Relaxed surfaces of Hf2ScSb (I-4)

Miller indices refer to the conventional cell with roughly a = 11.3 Å, c = 5.7 Å. A slab's termination, or an adsorbate's site, needn't be the most stable one. Unless it was free, the lattice is the bulk crystal's, which may come from another functional.

A (110) slab (16 Hf, 8 Sb and 8 Sc atoms), relaxed in r2SCAN:
32
Lattice="5.7076 0 0 2.8538 7.9732 0 0 0 29.3332" pbc="T T F"
Sc 5.804 2.52 7.822
Sb 2.953 2.139 7.9
Hf 4.336 7.754 7.977
Sc 2.839 5.027 8.167
Sb 5.682 5.329 8.434
Hf 7.404 7.835 9.242
Hf 4.304 3.206 10.399
Hf 1.11 1.491 10.559
Hf 4.023 6.465 10.804
Hf 7.161 4.79 10.915
Hf 4.514 0.128 12.203
Sb 2.716 2.623 12.738
Sc 5.571 3.012 13.242
Sb 5.8 5.901 13.303
Sc 2.934 5.402 13.694
Hf 1.343 0.261 13.865
Hf 7.05 7.712 15.468
Sc 2.934 2.571 15.639
Sb 5.8 2.072 16.03
Sc 5.571 4.961 16.091
Sb 2.716 5.35 16.595
Hf 4.514 7.845 17.13
Hf 1.453 3.183 18.418
Hf 4.023 1.508 18.529
Hf 6.818 6.482 18.774
Hf 4.304 4.767 18.934
Hf 1.696 0.138 20.092
Sb 5.682 2.645 20.899
Sc 2.839 2.946 21.166
Hf 4.336 0.219 21.356
Sb 2.953 5.834 21.433
Sc 5.804 5.453 21.511

A (100) slab (16 Hf, 8 Sb and 8 Sc atoms), relaxed in r2SCAN:
32
Lattice="5.7076 0 0 0 11.2758 0 0 0 25.6619" pbc="T T F"
Sb 2.724 8.008 7.425
Sc 5.633 7.547 7.556
Hf 4.674 0.872 8.478
Hf 1.352 10.309 8.697
Sc 2.935 5.36 8.821
Sb 0.09 5.134 9.211
Hf 1.401 2.432 9.29
Hf 4.282 9.261 9.626
Hf 1.444 7.648 10.348
Sb 2.986 0.438 10.699
Hf 4.182 3.188 10.683
Sc 0.121 0.314 11.237
Hf 3.96 6.534 11.632
Hf 1.642 4.512 11.789
Sb 5.543 8.858 12.434
Sc 2.694 9.505 12.457
Sc 2.694 1.771 13.205
Sb 5.543 2.418 13.228
Hf 1.642 6.764 13.873
Hf 3.96 4.742 14.03
Sc 0.121 10.962 14.425
Hf 4.182 8.088 14.978
Sb 2.986 10.837 14.963
Hf 1.444 3.628 15.314
Hf 4.282 2.015 16.036
Hf 1.401 8.843 16.372
Sb 0.09 6.142 16.451
Sc 2.935 5.916 16.841
Hf 1.352 0.967 16.965
Hf 4.674 10.404 17.184
Sc 5.633 3.728 18.106
Sb 2.724 3.268 18.236

A (101) slab (16 Hf, 8 Sb and 8 Sc atoms), relaxed in r2SCAN with the first 14 atoms held:
32
Lattice="8.4685 0 0 0.9617 8.4137 0 0 0 24.9674" pbc="T T F"
Hf 8.199 1.063 10.521
Sc 2.791 2.079 10.839
Hf 3.493 7.418 11.129
Sb 1.988 4.886 11.244
Sb 5.593 1.877 11.592
Hf 7.73 4.124 11.741
Sc 4.647 4.557 12.375
Hf 6.481 7.327 12.592
Sb 1.464 0.791 13.111
Hf 0.842 6.763 13.471
Sc 1.49 3.608 13.833
Hf 7.247 1.683 13.935
Sc 4.162 1.435 14.11
Hf 4.05 6.868 14.352
Hf 7.525 0.799 7.739
Sb 3.563 2.423 7.888
Hf 1.749 0.211 8.613
Sc 3.283 5.304 8.712
Hf 0.726 3.186 8.769
Sc 6.193 3.136 9.005
Hf 5.046 0.201 9.279
Hf 8.868 6.703 9.57
Sb 5.951 5.838 9.991
Hf 7.076 4.844 14.536
Sb 4.117 4.208 15.407
Hf 7.201 7.74 15.448
Sc 0.813 0.351 15.928
Hf 1.409 5.756 16.067
Hf 5.941 2.152 16.531
Sb 8.596 3.187 16.585
Sb 3.682 0.112 16.797
Sc 2.816 2.753 17.364

A (001) slab (32 Hf, 16 Sb and 16 Sc atoms), relaxed in r2SCAN:
64
Lattice="11.2758 0 0 0 11.2758 0 0 0 26.3058" pbc="T T F"
Hf 2.164 1.797 7.81
Hf 9.112 9.479 7.81
Hf 10.389 1.064 8.088
Hf 0.887 10.212 8.088
Sb 5.281 2.404 8.54
Sb 5.995 8.871 8.54
Sc 0.387 3.915 8.794
Sb 8.977 5.116 8.793
Sb 2.299 6.16 8.793
Sc 10.889 7.361 8.794
Sc 7.28 0.248 9.022
Sc 3.996 11.028 9.022
Hf 3.214 3.614 10.2
Hf 8.062 7.662 10.2
Hf 9.164 2.492 10.32
Hf 2.112 8.784 10.32
Hf 1.169 0.872 10.358
Hf 10.107 10.404 10.358
Hf 6.634 4.503 10.589
Hf 4.642 6.773 10.589
Sc 5.304 1.726 11.49
Sc 5.972 9.549 11.49
Sb 0.391 3.36 11.665
Sc 9.527 5.331 11.732
Sc 1.749 5.944 11.732
Sb 10.885 7.916 11.665
Sb 7.898 0.425 11.922
Sb 3.378 10.851 11.922
Hf 4.488 4.669 12.829
Hf 6.787 6.606 12.829
Hf 7.685 3.221 13.077
Hf 3.59 8.055 13.077
Hf 2.417 2.047 13.228
Hf 8.859 9.228 13.228
Hf 10.307 1.15 13.477
Hf 0.968 10.126 13.477
Sb 5.213 2.26 14.384
Sb 6.063 9.016 14.384
Sc 0.306 3.889 14.574
Sb 8.998 5.247 14.641
Sb 2.278 6.028 14.641
Sc 10.969 7.386 14.574
Sc 7.364 0.334 14.816
Sc 3.912 10.942 14.816
Hf 1.135 0.996 15.717
Hf 10.141 10.28 15.717
Hf 6.51 4.469 15.948
Hf 4.766 6.807 15.948
Hf 3.146 3.526 15.986
Hf 8.129 7.75 15.986
Hf 9.252 2.424 16.105
Hf 2.024 8.852 16.105
Sc 5.39 1.642 17.284
Sc 5.886 9.633 17.284
Sb 0.522 3.339 17.513
Sc 9.553 5.251 17.511
Sc 1.723 6.025 17.511
Sb 10.754 7.937 17.513
Sb 8.042 0.357 17.766
Sb 3.234 10.919 17.766
Hf 4.574 4.751 18.217
Hf 6.702 6.525 18.217
Hf 7.435 3.474 18.495
Hf 3.841 7.802 18.495
